Relaxed structures: Ba2TiMnSe6

In Ba2TiMnSe6, a fraction x of the Ba atoms was replaced by Sr. Every composition used one cell of 10 atoms with 2 of these sites, and the atoms and the lattice relaxed.

Ba2TiMnSe6 (P-3m1), spin-polarized, relaxed in LAK (VASP):
{"group": "P-3m1", "cell": {"a": 7.153, "c": 6.169}, "sites": [["Ba", "2d", "1/3", "2/3", 0.7763], ["Mn", "1a", 0, 0, 0], ["Se", "6i", 0.1642, 0.3284, 0.2442], ["Ti", "1b", 0, 0, 0.5]]}

BaSrTiMnSe6 (P3m1), spin-polarized, unstable to distortion according to a learned potential, relaxed in LAK (VASP):
{"group": "P3m1", "cell": {"a": 7.088, "c": 6.16}, "sites": [["Ba", "1b", "1/3", "2/3", 0.7652], ["Mn", "1a", 0, 0, 0.0059], ["Se", "3d", 0.1657, 0.3315, 0.2517], ["Se", "3d", 0.33, 0.165, 0.7645], ["Sr", "1c", "2/3", "1/3", 0.1798], ["Ti", "1a", 0, 0, 0.5005]]}
